Relaxed structures from a DFT study of these cases, among others:
- MoO2Cl2 adsorbed on a full inhibitor layer of butylamine (bound by BuNH2 → C4H10N* + ½ H2; 5.9 per nm²) on bare Mo(110)
- the reaction MoO2Cl2 → MoO2Cl* + Cl* at a full inhibitor layer of butylamine (bound by BuNH2 → C4H10N* + ½ H2; 5.9 per nm²) on bare Mo(110)
- the reaction MoO2Cl2 → MoO2Cl2* (between the inhibitors) at a full inhibitor layer of butylamine (bound by BuNH2 → C4H10N* + ½ H2; 5.9 per nm²) on bare Mo(110)
- the reaction [C4H10N]* + MoO2Cl2 → Cl* + [C4H10N]MoO2Cl* at a full inhibitor layer of butylamine (bound by BuNH2 → C4H10N* + ½ H2; 5.9 per nm²) on bare Mo(110)
- MoO2Cl2 adsorbed on a full inhibitor layer of butylamine (bound by BuNH2 → C4H10N* + ½ H2; 5.9 per nm²), less one molecule per cell, on bare Mo(110)
- the reaction MoO2Cl2 → MoOCl2* + O* at a full inhibitor layer of butylamine (bound by BuNH2 → C4H10N* + ½ H2; 5.9 per nm²), less one molecule per cell, on bare Mo(110)
- the reaction [C4H10N]* + MoO2Cl2 → Cl* + [C4H10N]MoO2Cl* at a full inhibitor layer of butylamine (bound by BuNH2 → C4H10N* + ½ H2; 5.9 per nm²), less one molecule per cell, on bare Mo(110)
- the reaction MoO2Cl2 → MoO2Cl* + Cl* at a full inhibitor layer of butylamine (bound by BuNH2 → C4H10N* + ½ H2; 5.9 per nm²), less one molecule per cell, on bare Mo(110)

They can include metastable forms and reference structures, such as a clean host or a free molecule. Learned potentials proposed many of the starting structures, and made any amorphous part.

A slab (C36Cl2H90Mo89N9O2), relaxed in r2SCAN+rVV10 with the first 44 atoms held:
228
Lattice="12.9631 0 0 -6.1003 11.8623 0 0 0 30" pbc="T T F"
Mo 6.482 0 6
Mo 9.15 0.539 6
Mo 11.819 1.078 6
Mo 1.525 1.618 6
Mo 4.194 2.157 6
Mo 6.863 2.696 6
Mo 9.532 3.235 6
Mo -0.762 3.774 6
Mo 1.906 4.314 6
Mo 4.575 4.853 6
Mo 7.244 5.392 6
Mo -3.05 5.931 6
Mo -0.381 6.47 6
Mo 2.288 7.01 6
Mo 4.957 7.549 6
Mo 7.625 8.088 6
Mo -2.669 8.627 6
Mo 0 9.166 6
Mo 2.669 9.706 6
Mo 5.338 10.245 6
Mo -4.957 10.784 6
Mo -2.288 11.323 6
Mo 0 0 8.223
Mo 2.669 0.539 8.223
Mo 5.338 1.078 8.223
Mo 8.007 1.618 8.223
Mo 10.676 2.157 8.223
Mo 0.381 2.696 8.223
Mo 3.05 3.235 8.223
Mo 5.719 3.774 8.223
Mo 8.388 4.314 8.223
Mo -1.906 4.853 8.223
Mo 0.763 5.392 8.223
Mo 3.431 5.931 8.223
Mo 6.1 6.47 8.223
Mo 8.769 7.01 8.223
Mo -1.525 7.549 8.223
Mo 1.144 8.088 8.223
Mo 3.813 8.627 8.223
Mo 6.482 9.166 8.223
Mo -3.813 9.706 8.223
Mo -1.144 10.245 8.223
Mo 1.525 10.784 8.223
Mo 4.194 11.323 8.223
Mo 9.124 0.537 10.42
Mo 4.173 2.152 10.406
Mo 6.889 2.736 10.446
Mo 1.909 4.345 10.399
Mo -0.009 9.184 10.439
Mo 0.39 11.822 10.432
Mo 11.803 1.049 10.452
Mo 1.514 1.604 10.481
Mo 9.553 3.249 10.452
Mo -0.744 3.787 10.476
Mo 4.584 4.878 10.475
Mo 7.248 5.403 10.489
Mo 9.901 5.894 10.463
Mo -0.384 6.476 10.464
Mo 2.29 7.032 10.453
Mo 4.938 7.531 10.458
Mo 7.609 8.063 10.45
Mo -2.661 8.615 10.461
Mo 2.668 9.695 10.469
Mo 5.333 10.249 10.458
Mo -4.948 10.809 10.473
Mo -2.295 11.296 10.48
Mo 5.313 1.147 12.467
Mo 10.697 2.098 12.52
Mo 0.384 2.657 12.493
Mo -1.532 7.543 12.505
Mo 6.472 9.142 12.509
Mo 8.019 1.548 12.594
Mo 3.042 3.323 12.62
Mo 5.733 3.695 12.628
Mo 0.789 5.454 12.595
Mo 3.45 5.91 12.63
Mo 3.711 8.669 12.63
Mo -3.813 9.566 12.604
Mo 1.485 10.823 12.626
Mo 4.254 11.286 12.645
Mo 8.517 4.207 12.727
Mo 8.757 6.993 12.671
Mo 1.131 8.13 12.666
Mo 2.602 0.538 12.781
Mo -1.811 4.822 12.79
Mo 6.098 6.533 12.793
Mo -1.238 10.27 12.787
Mo 6.858 11.786 12.832
O 4.45 0.088 13.992
N 7.467 0.333 14.335
N 10.011 3.85 14.335
N -0.33 5.272 14.411
N 4.632 6.288 14.43
N 7.583 6.853 14.428
N 2.422 8.251 14.397
N -2.542 9.476 14.401
N 5.466 10.859 14.394
N 1.257 0.373 14.496
Mo 4.161 2.051 14.54
H 9.957 2.819 14.464
H 5.523 9.831 14.505
H 6.496 0.316 14.641
O 2.792 3.284 14.608
H -2.429 8.478 14.61
Cl 7.04 3.866 14.669
H 2.477 7.28 14.706
H 4.549 7.256 14.739
H -0.201 4.392 14.904
H 7.563 5.946 14.885
H 1.026 2.397 15.001
H 0.05 7.261 15.009
H -4.715 11.365 15.004
H 7.836 8.819 15.114
H 9.285 0.657 15.301
H 2.569 10.099 15.324
H 4.657 4.427 15.381
C -0.361 6.33 15.433
C 8.227 0.815 15.502
C 0.917 1.414 15.474
C 7.53 7.84 15.508
H 8.081 1.898 15.586
C 4.46 5.462 15.637
C 2.313 9.077 15.606
H -2.758 11.195 15.578
H 11.27 0.57 15.728
C 9.929 4.358 15.714
H -2.712 5.396 15.712
H -1.395 6.577 15.718
C -2.714 10.121 15.714
H -0.126 1.33 15.782
C 5.189 11.342 15.762
H 3.397 5.474 15.923
H 6.494 7.954 15.852
H 8.881 4.365 16.037
H 1.273 9.104 15.961
H 4.18 11.033 16.05
H -3.675 9.811 16.145
H -0.652 10.104 16.293
H 2.844 1.243 16.439
H -3.503 7.529 16.425
H 4.26 8.591 16.358
H -1.209 3.491 16.506
H 1.471 5.838 16.454
H 7.166 10.902 16.541
C 1.793 1.376 16.718
Cl 5.23 2.037 16.69
H 10.322 2.506 16.714
C 10.688 3.539 16.745
H 6.324 5.468 16.71
C 0.404 5.935 16.688
C 8.4 7.419 16.69
C 3.222 8.542 16.713
C -1.619 9.8 16.714
C 7.81 0.233 16.849
H 3 7.476 16.848
H 6.722 0.156 16.88
C 5.295 5.806 16.864
H 8.249 6.348 16.866
H -1.568 8.715 16.863
C 6.124 10.856 16.864
H 0.081 4.934 16.99
H 5.337 6.885 17.029
H 2.095 11.091 16.981
H 2.15 3.454 17.055
H 5.922 9.8 17.07
H 1.553 0.485 17.308
C 1.671 2.622 17.581
H 0.591 7.867 17.626
H 0.612 2.886 17.673
H 7.96 2.155 17.778
H 12.292 0.854 17.938
H 4.501 4.097 17.892
C 0.193 6.877 17.862
H -4.721 9.228 17.852
H -1.764 11.581 17.901
C 8.282 1.128 17.988
H 9.377 1.146 17.997
H -0.883 7.018 18.012
C 8.105 8.153 17.987
H 3.462 10.26 17.994
C -1.853 10.5 18.05
C 10.465 4.119 18.14
C 4.735 5.139 18.115
C 3.132 9.223 18.075
C 5.943 11.669 18.144
H -2.129 5.151 18.158
H 7.047 8.014 18.236
H 9.384 4.188 18.314
H 3.784 5.615 18.377
H 2.087 9.264 18.397
H -2.883 10.318 18.379
H 4.884 11.668 18.423
H 5.014 8.471 18.846
H 0.144 10.186 18.82
H 3.323 2.15 18.896
H -2.936 7.772 18.908
C 2.275 2.449 18.967
H 1.871 6.138 19.018
H 6.621 4.661 19.052
C 8.965 7.665 19.142
C 3.967 8.539 19.149
C -0.891 10.049 19.139
H -5.129 11.186 19.107
H -0.777 3.26 19.162
C 0.809 6.353 19.151
H 10.712 2.308 19.312
C 11.102 3.327 19.274
C 5.698 5.199 19.291
H 8.776 6.608 19.35
H 3.617 7.526 19.348
C 6.763 11.172 19.326
H 6.677 0.748 19.383
C 7.768 0.715 19.359
H -1.028 8.992 19.379
H 1.744 1.679 19.533
H 2.23 3.378 19.541
H 0.326 5.423 19.462
H 5.969 6.229 19.54
H 6.495 10.147 19.592
H 1.977 11.561 19.616
H 0.712 7.073 19.966
H 8.142 1.384 20.138
H -4.194 8.229 20.057
H 3.93 9.096 20.087
H -1.03 10.621 20.059
H 10.9 3.796 20.239
H 5.271 4.741 20.186
H 6.6 11.799 20.205

A slab (C36Cl2H90Mo89N9O2), relaxed in r2SCAN+rVV10 with the first 44 atoms held:
228
Lattice="12.9631 0 0 -6.1003 11.8623 0 0 0 30" pbc="T T F"
Mo 6.482 0 6
Mo 9.15 0.539 6
Mo 11.819 1.078 6
Mo 1.525 1.618 6
Mo 4.194 2.157 6
Mo 6.863 2.696 6
Mo 9.532 3.235 6
Mo -0.762 3.774 6
Mo 1.906 4.314 6
Mo 4.575 4.853 6
Mo 7.244 5.392 6
Mo -3.05 5.931 6
Mo -0.381 6.47 6
Mo 2.288 7.01 6
Mo 4.957 7.549 6
Mo 7.625 8.088 6
Mo -2.669 8.627 6
Mo 0 9.166 6
Mo 2.669 9.706 6
Mo 5.338 10.245 6
Mo -4.957 10.784 6
Mo -2.288 11.323 6
Mo 0 0 8.223
Mo 2.669 0.539 8.223
Mo 5.338 1.078 8.223
Mo 8.007 1.618 8.223
Mo 10.676 2.157 8.223
Mo 0.381 2.696 8.223
Mo 3.05 3.235 8.223
Mo 5.719 3.774 8.223
Mo 8.388 4.314 8.223
Mo -1.906 4.853 8.223
Mo 0.763 5.392 8.223
Mo 3.431 5.931 8.223
Mo 6.1 6.47 8.223
Mo 8.769 7.01 8.223
Mo -1.525 7.549 8.223
Mo 1.144 8.088 8.223
Mo 3.813 8.627 8.223
Mo 6.482 9.166 8.223
Mo -3.813 9.706 8.223
Mo -1.144 10.245 8.223
Mo 1.525 10.784 8.223
Mo 4.194 11.323 8.223
Mo 9.157 0.509 10.416
Mo 1.526 1.634 10.444
Mo 4.194 2.158 10.436
Mo 6.866 2.707 10.441
Mo -0.763 3.805 10.449
Mo 1.892 4.311 10.432
Mo 4.566 4.88 10.441
Mo 5.347 10.215 10.439
Mo -4.965 10.775 10.407
Mo 11.808 1.067 10.465
Mo 9.557 3.249 10.49
Mo 7.249 5.411 10.462
Mo 9.899 5.9 10.471
Mo -0.392 6.472 10.465
Mo 2.277 7.01 10.467
Mo 4.946 7.539 10.469
Mo 7.614 8.062 10.48
Mo -2.654 8.638 10.48
Mo 0.015 9.198 10.475
Mo 2.684 9.707 10.479
Mo -2.313 11.303 10.461
Mo 0.379 11.839 10.458
Mo 2.593 0.464 12.484
Mo 10.793 2.171 12.515
Mo 5.702 3.766 12.49
Mo -1.529 7.552 12.504
Mo 6.441 9.135 12.504
Mo 5.247 1.063 12.605
Mo 7.965 1.596 12.63
Mo 0.422 2.628 12.609
Mo 0.766 5.447 12.639
Mo 3.424 5.82 12.61
Mo 1.172 8.072 12.642
Mo 3.758 8.672 12.611
Mo 1.462 10.828 12.646
Mo 6.887 11.809 12.567
Mo 3.031 3.249 12.736
Mo 8.756 7.112 12.67
Mo -3.761 9.69 12.675
Mo 4.218 11.277 12.733
Mo 8.446 4.323 12.751
Mo -1.89 4.9 12.822
Mo 6.124 6.424 12.92
Mo -1.141 10.332 12.877
O 4.706 2.571 13.977
O 6.818 4.614 14.037
N 1.72 2.556 14.347
N 5.834 11.1 14.291
N 9.798 4.256 14.449
N -0.472 5.512 14.413
N 4.556 6.244 14.427
N 2.511 8.256 14.385
Cl 9.578 1.074 14.508
Mo 6.656 2.604 14.527
N 7.556 7.087 14.468
N -2.624 9.875 14.486
N 0.335 10.69 14.517
H 1.846 1.573 14.61
H 9.906 3.266 14.641
H 5.836 10.133 14.632
H 2.533 7.274 14.661
H 4.475 7.197 14.768
H 0.05 7.495 14.931
H -2.499 8.946 14.884
H -0.454 4.677 14.991
H 7.631 6.198 14.957
H 0.448 9.795 14.989
H 6.958 0.721 15.101
H 7.738 9.078 15.134
H 12.053 1.12 15.218
H 4.593 4.344 15.333
C -0.565 6.667 15.322
H -1.598 7.056 15.344
H -2.682 11.799 15.323
C 12.319 0.082 15.443
H 4.151 9.093 15.439
H 1.638 4.32 15.464
C 7.382 8.107 15.508
C 3.049 9.023 15.518
H 2.701 10.056 15.464
H 0.45 0.069 15.555
C 1.433 3.256 15.605
C 4.403 5.382 15.607
C -3 10.778 15.582
C 0.289 11.731 15.553
H 6.312 8.227 15.746
H -4.095 10.818 15.674
H 5.367 0.196 15.773
H 0.358 3.159 15.835
C 9.658 4.855 15.777
H -2.887 5.861 15.784
H 3.347 5.415 15.921
H 8.596 4.951 16.025
H 6.302 5.506 16.585
H -3.769 7.77 16.617
H 3.268 2.85 16.667
H -1.608 3.864 16.698
C -0.124 6.354 16.747
H 4.514 11.505 16.673
H 2.079 11.755 16.741
H 2.023 1.625 16.842
C 2.189 2.707 16.8
Cl 7.245 2.923 16.818
H 9.846 2.982 16.793
C 5.265 5.77 16.797
H 0.967 6.27 16.782
H 3.009 7.33 16.843
C 8.113 7.73 16.792
C 1.05 11.396 16.847
C 5.605 11.507 16.76
C 10.278 3.986 16.865
H 5.225 6.857 16.947
C 2.748 8.394 16.874
H -1.362 10.27 16.893
H 1.114 10.309 16.927
C -2.448 10.381 16.944
H -0.509 5.372 17.035
H 7.895 6.682 17.015
H 5.908 10.474 16.967
H 1.673 8.431 17.07
H -2.837 9.395 17.208
H -0.232 8.368 17.532
H 11.75 1.553 17.738
H -1.699 7.445 17.704
C -0.609 7.367 17.773
H 4.588 8.929 17.823
H 3.818 0.454 17.851
C 12.139 0.544 17.909
H 0.269 0.636 17.898
H 4.809 3.996 17.905
H 7.986 9.597 17.889
H -3.889 11.643 17.897
H 6.029 1.008 17.963
C 7.737 8.538 18.024
C 3.517 9.06 18.007
H 3.342 10.138 17.98
C -2.832 11.387 18.023
H 0.613 3.242 18.146
C 1.704 3.34 18.099
H 1.903 4.416 18.071
C 4.819 5.076 18.075
C 6.563 0.077 18.152
H 6.649 8.496 18.153
C 10.002 4.539 18.256
H 3.786 5.368 18.3
H -2.567 5.557 18.334
H 8.917 4.624 18.375
H -0.266 11.228 18.536
H 8.359 1.048 18.852
H 6.731 5.043 19.076
C 7.627 0.321 19.212
C -0.208 6.981 19.189
H -3.466 8.044 19.2
C 11.692 0.038 19.273
H 10.139 2.669 19.339
H 3.408 2.758 19.315
H -1.312 3.574 19.294
C 5.712 5.391 19.264
H 0.874 6.858 19.268
C 8.409 7.982 19.274
H 4.503 11.833 19.333
C 2.316 2.729 19.351
C 10.565 3.675 19.374
H 8.149 6.931 19.409
H 3.318 7.444 19.444
C 3.17 8.526 19.387
H 2.017 1.684 19.46
H -0.666 6.031 19.475
H 5.751 6.467 19.454
C -2.618 10.902 19.455
H 5.997 10.903 19.469
H 2.057 11.262 19.468
H 2.127 8.732 19.639
H -1.708 10.305 19.553
H -3.446 10.277 19.784
H -0.515 7.733 19.919
H 7.188 0.715 20.131
H 12.028 0.7 20.074
H 1.996 3.261 20.249
H 5.357 4.904 20.175
H 8.105 8.521 20.174
H 3.794 8.987 20.156
H -2.538 11.74 20.15
H 10.343 4.096 20.357

A slab (C36Cl2H90Mo89N9O2), relaxed in r2SCAN+rVV10 with the first 44 atoms held:
228
Lattice="12.9631 0 0 -6.1003 11.8623 0 0 0 30" pbc="T T F"
Mo 6.482 0 6
Mo 9.15 0.539 6
Mo 11.819 1.078 6
Mo 1.525 1.618 6
Mo 4.194 2.157 6
Mo 6.863 2.696 6
Mo 9.532 3.235 6
Mo -0.762 3.774 6
Mo 1.906 4.314 6
Mo 4.575 4.853 6
Mo 7.244 5.392 6
Mo -3.05 5.931 6
Mo -0.381 6.47 6
Mo 2.288 7.01 6
Mo 4.957 7.549 6
Mo 7.625 8.088 6
Mo -2.669 8.627 6
Mo 0 9.166 6
Mo 2.669 9.706 6
Mo 5.338 10.245 6
Mo -4.957 10.784 6
Mo -2.288 11.323 6
Mo 0 0 8.223
Mo 2.669 0.539 8.223
Mo 5.338 1.078 8.223
Mo 8.007 1.618 8.223
Mo 10.676 2.157 8.223
Mo 0.381 2.696 8.223
Mo 3.05 3.235 8.223
Mo 5.719 3.774 8.223
Mo 8.388 4.314 8.223
Mo -1.906 4.853 8.223
Mo 0.763 5.392 8.223
Mo 3.431 5.931 8.223
Mo 6.1 6.47 8.223
Mo 8.769 7.01 8.223
Mo -1.525 7.549 8.223
Mo 1.144 8.088 8.223
Mo 3.813 8.627 8.223
Mo 6.482 9.166 8.223
Mo -3.813 9.706 8.223
Mo -1.144 10.245 8.223
Mo 1.525 10.784 8.223
Mo 4.194 11.323 8.223
Mo 6.462 0.036 10.442
Mo 9.159 0.548 10.431
Mo 11.825 1.073 10.447
Mo 1.54 1.628 10.448
Mo 4.2 2.19 10.432
Mo 9.903 5.908 10.435
Mo 2.317 6.994 10.437
Mo 0.013 9.204 10.43
Mo -4.955 10.775 10.406
Mo -2.306 11.318 10.447
Mo 6.862 2.733 10.47
Mo 9.554 3.264 10.456
Mo -0.741 3.807 10.454
Mo 1.916 4.317 10.46
Mo 4.583 4.875 10.479
Mo 7.239 5.409 10.454
Mo -0.399 6.449 10.476
Mo 4.926 7.535 10.486
Mo 7.604 8.066 10.466
Mo -2.67 8.61 10.458
Mo 2.674 9.714 10.485
Mo 5.337 10.224 10.484
Mo 2.676 0.513 12.479
Mo 10.802 2.224 12.495
Mo 6.47 9.144 12.498
Mo 0.028 0.002 12.63
Mo 5.29 1.026 12.624
Mo 0.49 2.627 12.621
Mo 5.778 3.678 12.615
Mo 8.52 4.301 12.63
Mo 3.415 5.891 12.643
Mo 8.777 7.041 12.634
Mo -1.583 7.497 12.556
Mo 1.11 8.011 12.586
Mo 1.554 10.934 12.582
Mo 8.102 1.802 12.707
Mo 3.083 3.232 12.698
Mo 0.784 5.426 12.698
Mo -3.832 9.685 12.65
Mo -1.278 10.236 12.732
Mo 4.34 11.377 12.731
Mo 6.126 6.413 12.795
Mo 3.655 8.753 12.794
Mo -1.838 4.879 12.879
O -0.381 8.646 13.905
O -0.082 11.322 13.93
N 6.501 2.147 14.19
N 1.853 2.503 14.375
N 9.731 4.115 14.438
N 4.64 6.223 14.391
N 7.566 6.91 14.402
N -2.698 9.991 14.414
N 5.783 11.52 14.427
H 6.342 1.159 14.467
N -0.397 5.255 14.515
Mo 1.353 9.625 14.547
Cl 8.841 0.143 14.551
H 1.926 1.505 14.596
H 9.803 3.101 14.589
H 4.685 7.197 14.683
H -2.433 9.101 14.833
H 5.819 10.587 14.829
H -0.333 4.338 14.947
H 7.624 6.032 14.91
H 7.788 8.928 14.97
N 3.148 8.679 15.064
H -0.741 1.566 15.228
H -0.339 7.23 15.227
H 2.973 7.7 15.269
H -2.161 11.837 15.285
H 6.732 3.837 15.399
H 4.377 4.39 15.354
C 7.42 7.978 15.399
C 11.804 0.603 15.549
C 6.428 2.795 15.515
C -2.809 10.974 15.502
H -3.843 11.351 15.543
H 1.867 4.224 15.555
C 4.381 5.454 15.609
C -0.535 6.237 15.613
H 6.357 8.133 15.619
C 1.661 3.161 15.677
H 9.667 5.749 15.723
H 10.756 0.801 15.814
H 5.381 2.794 15.84
C 9.495 4.675 15.772
H 0.604 3.073 15.979
H 3.359 5.675 15.957
H -1.571 6.257 15.967
H 8.439 4.544 16.053
H 4.964 9.133 16.05
C 3.886 9.274 16.198
H 3.722 10.354 16.194
H 8.318 2.199 16.363
H 7.058 0.99 16.468
H 1.409 6.161 16.545
C 7.251 2.063 16.561
H 3.55 2.693 16.622
H 6.317 5.338 16.579
H -3.739 7.762 16.563
H 0.622 0.113 16.674
H -1.572 4.159 16.661
C 8.139 7.692 16.711
H -1.463 9.834 16.695
C 12.497 0.096 16.803
H 2.306 1.487 16.845
C 2.479 2.566 16.816
C 5.328 5.765 16.762
C 0.358 6.01 16.824
H 5.474 6.847 16.809
C -2.404 10.369 16.839
H 10.141 2.961 16.903
C 10.326 4.042 16.877
Cl 0.875 10.372 16.853
H 7.942 6.656 17.005
H 6.123 10.908 16.955
H -3.149 9.634 17.146
H 0.277 4.976 17.173
H 4.566 0.314 17.586
H 2.415 8.579 17.591
C 3.495 8.726 17.566
H 7.881 9.643 17.604
H 3.959 7.75 17.732
H 0.135 7.986 17.655
H -0.657 1.952 17.863
C 7.7 8.593 17.856
C -2.223 11.4 17.942
C 12.098 0.892 18.036
C 6.928 2.472 17.988
C -0.001 6.947 17.973
H 6.615 8.5 17.984
H 2.92 0.035 18.126
H 7.065 3.55 18.115
H 4.72 4.196 18.086
H 2.253 4.266 18.1
C 4.805 5.283 18.104
H 11.011 0.817 18.166
H 5.866 2.275 18.178
C 2.108 3.186 18.162
C 10.005 4.65 18.239
H -2.856 5.738 18.174
H 3.788 5.664 18.247
H -1.068 6.839 18.203
H 1.036 3.044 18.335
H 8.953 4.462 18.477
H 3.452 10.662 18.469
C 3.892 9.682 18.685
H 4.979 9.82 18.682
H 8.836 1.878 18.827
H 7.588 0.634 18.914
C 7.77 1.708 19.001
H 1.883 6.814 19.044
H -3.474 8.291 19.038
H -1.021 4.278 19.134
H -0.76 10.29 19.084
H 0.921 0.43 19.17
H 3.954 2.689 19.215
H 6.7 5.386 19.164
C 0.815 6.681 19.23
C 8.404 8.242 19.159
C -1.701 10.819 19.248
C -0.163 0.421 19.301
C 5.666 5.72 19.279
C 2.873 2.645 19.365
C -2.078 4.119 19.361
H 5.684 6.81 19.365
H 10.739 3.046 19.507
H 8.156 7.226 19.474
H 2.623 1.606 19.574
H 0.669 5.659 19.592
H 6.411 11.26 19.552
H -2.415 10.117 19.684
H 7.546 2.012 20.026
H 0.536 7.362 20.038
H 8.126 8.923 19.967
H -1.521 11.606 19.985
H 2.345 9.169 20.103
C 3.435 9.216 20.06
H -0.402 1.056 20.157
H 5.289 5.317 20.222
H 2.64 3.226 20.26
H -2.293 4.618 20.308
H 3.818 8.219 20.292
H 3.774 9.896 20.844

A slab (C32ClH80Mo88N8), relaxed in r2SCAN+rVV10 with the first 44 atoms held:
209
Lattice="12.9631 0 0 -6.1003 11.8623 0 0 0 30" pbc="T T F"
Mo 6.482 0 6
Mo 9.15 0.539 6
Mo 11.819 1.078 6
Mo 1.525 1.618 6
Mo 4.194 2.157 6
Mo 6.863 2.696 6
Mo 9.532 3.235 6
Mo -0.762 3.774 6
Mo 1.906 4.314 6
Mo 4.575 4.853 6
Mo 7.244 5.392 6
Mo -3.05 5.931 6
Mo -0.381 6.47 6
Mo 2.288 7.01 6
Mo 4.957 7.549 6
Mo 7.625 8.088 6
Mo -2.669 8.627 6
Mo 0 9.166 6
Mo 2.669 9.706 6
Mo 5.338 10.245 6
Mo -4.957 10.784 6
Mo -2.288 11.323 6
Mo 0 0 8.223
Mo 2.669 0.539 8.223
Mo 5.338 1.078 8.223
Mo 8.007 1.618 8.223
Mo 10.676 2.157 8.223
Mo 0.381 2.696 8.223
Mo 3.05 3.235 8.223
Mo 5.719 3.774 8.223
Mo 8.388 4.314 8.223
Mo -1.906 4.853 8.223
Mo 0.763 5.392 8.223
Mo 3.431 5.931 8.223
Mo 6.1 6.47 8.223
Mo 8.769 7.01 8.223
Mo -1.525 7.549 8.223
Mo 1.144 8.088 8.223
Mo 3.813 8.627 8.223
Mo 6.482 9.166 8.223
Mo -3.813 9.706 8.223
Mo -1.144 10.245 8.223
Mo 1.525 10.784 8.223
Mo 4.194 11.323 8.223
Mo 9.909 5.905 10.446
Mo 2.277 6.992 10.44
Mo 0.013 9.174 10.421
Mo -4.955 10.782 10.411
Mo -2.298 11.309 10.449
Mo 6.505 0.014 10.485
Mo 9.151 0.527 10.453
Mo 11.81 1.075 10.462
Mo 1.533 1.617 10.457
Mo 4.211 2.175 10.454
Mo 6.868 2.728 10.475
Mo 9.541 3.245 10.485
Mo -0.741 3.801 10.455
Mo 1.923 4.308 10.451
Mo 4.59 4.878 10.487
Mo 7.243 5.4 10.458
Mo -0.395 6.447 10.462
Mo 4.937 7.536 10.467
Mo 7.612 8.068 10.469
Mo -2.665 8.62 10.457
Mo 2.685 9.725 10.471
Mo 5.356 10.253 10.455
Mo 2.649 0.526 12.504
Mo 10.748 2.2 12.502
Mo -1.552 7.536 12.505
Mo 1.15 8.124 12.541
Mo 3.807 8.651 12.528
Mo 6.492 9.181 12.505
Mo 12.946 0.01 12.64
Mo 5.255 1.052 12.55
Mo 0.437 2.651 12.62
Mo 5.791 3.72 12.644
Mo 8.486 4.29 12.645
Mo 0.761 5.477 12.633
Mo 8.751 7.062 12.627
Mo -3.789 9.712 12.639
Mo 1.433 10.71 12.604
Mo 3.044 3.286 12.689
Mo 3.414 5.891 12.661
Mo -1.159 10.304 12.678
Mo 4.241 11.33 12.736
Mo 8.039 1.655 12.751
Mo -1.877 4.883 12.828
Mo 6.11 6.442 12.821
N 6.424 2.083 14.199
N 1.77 2.659 14.381
N 9.724 4.207 14.447
N -0.479 5.527 14.412
N 4.53 6.517 14.398
N 7.521 7.057 14.405
N -2.518 10.007 14.38
N 5.637 11.618 14.41
H 6.113 1.117 14.48
H 1.811 1.666 14.629
H -0.752 7.609 14.641
Cl 2.479 11.696 14.58
H 9.776 3.21 14.677
H 4.499 7.509 14.661
H -2.429 9.095 14.826
H 7.659 9.126 14.788
H 5.661 10.692 14.836
H 3.507 0.139 15.009
H -0.356 4.718 15.014
H 7.595 6.214 14.969
H 11.964 1.701 15.161
H 1.592 6.935 15.164
H 6.722 3.828 15.324
C -0.518 6.715 15.268
C 7.383 8.193 15.326
H 4.468 4.709 15.434
C 11.599 0.722 15.505
C 6.412 2.79 15.498
H 1.79 4.425 15.495
H 9.763 5.976 15.537
C -2.683 10.995 15.451
C 1.564 3.368 15.649
H 6.337 8.318 15.641
C 9.57 4.916 15.717
C 4.323 5.772 15.651
H 10.54 0.853 15.776
H 0.6 9.137 15.831
H 5.379 2.818 15.871
H 0.503 3.299 15.95
C 0.817 7.016 15.943
H -3.689 10.921 15.889
H 3.281 5.884 15.978
H -1.316 6.648 16.02
H 8.525 4.845 16.069
H -0.64 10.945 16.075
H 8.349 2.21 16.241
H 3.003 8.729 16.182
H -3.648 8.138 16.285
H 0.467 0.246 16.519
C -1.63 10.822 16.533
H 7.068 1.081 16.628
C 7.302 2.15 16.557
H 3.451 2.924 16.577
H -1.456 4.457 16.556
H 6.265 5.988 16.561
C 8.257 8.058 16.57
C 0.907 8.394 16.577
C 12.355 0.265 16.739
H 1.032 6.235 16.686
C 2.385 2.807 16.801
C 10.452 4.394 16.843
C 5.221 6.225 16.794
H 2.204 1.727 16.876
H 5.159 7.316 16.886
H -1.67 9.784 16.889
H 10.248 3.327 16.998
H 8.132 7.046 16.973
C 2.321 8.721 17.04
H 5.966 11.089 16.952
H -4.896 10.074 17.31
H 4.466 0.934 17.382
H 0.205 8.477 17.416
H 2.373 9.708 17.507
C 7.941 9.053 17.677
C -1.777 11.763 17.718
H -0.606 2.15 17.768
H 7.251 3.887 17.819
H 2.688 7.985 17.761
C 7.121 2.803 17.919
C 12.084 1.11 17.972
H 2.221 4.547 18.047
H 4.854 4.521 18.04
H -2.591 6.229 17.959
H 6.883 8.959 17.951
C 2.051 3.469 18.132
C 10.243 5.157 18.146
C 4.856 5.61 18.134
H -2.802 11.709 18.106
H 11.006 1.113 18.174
H 6.088 2.651 18.253
H 0.982 3.349 18.334
H 3.833 5.896 18.396
H 0.235 11.442 18.449
H 9.206 5.032 18.48
H 9.116 2.443 18.683
H -3.091 8.934 18.656
C -0.789 11.442 18.831
C -4.152 8.842 18.908
H 0.942 0.531 18.989
C 8.079 2.268 18.974
H -0.728 4.896 18.954
H 6.836 5.775 19.011
H 7.952 1.192 19.111
H 3.92 3.011 19.147
C -0.129 0.599 19.194
C -1.766 4.719 19.249
C 5.801 6.036 19.249
H -0.98 10.45 19.248
C 2.845 2.913 19.308
H 8.659 7.845 19.33
H 5.764 7.118 19.398
H 2.636 1.853 19.458
H -1.87 3.652 19.463
H 6.391 11.461 19.47
H 5.256 0.304 19.647
H -4.372 9.575 19.687
H 7.92 2.75 19.942
H -0.262 1.252 20.06
H 2.599 3.435 20.236
H -1.946 5.265 20.177
H 5.547 5.559 20.198

A molecule (C4ClH10MoNO2), relaxed in r2SCAN+rVV10:
19
C4ClH10MoNO2
C 1.07 -1.047 2.353
C 0.729 -0.571 0.948
C -0.705 -0.905 0.555
C -1.064 -0.483 -0.866
N -1.015 0.967 -1.044
H 2.098 -0.8 2.617
H 0.416 -0.581 3.094
H 0.952 -2.129 2.443
H 0.886 0.508 0.873
H 1.412 -1.029 0.224
H -1.403 -0.437 1.259
H -0.87 -1.985 0.633
H -0.365 -0.932 -1.576
H -2.067 -0.84 -1.124
H -1.719 1.456 -0.501
Mo 0.056 1.962 -2.279
O -0.791 3.361 -2.704
O 0.344 0.974 -3.62
Cl 2.035 2.513 -1.284
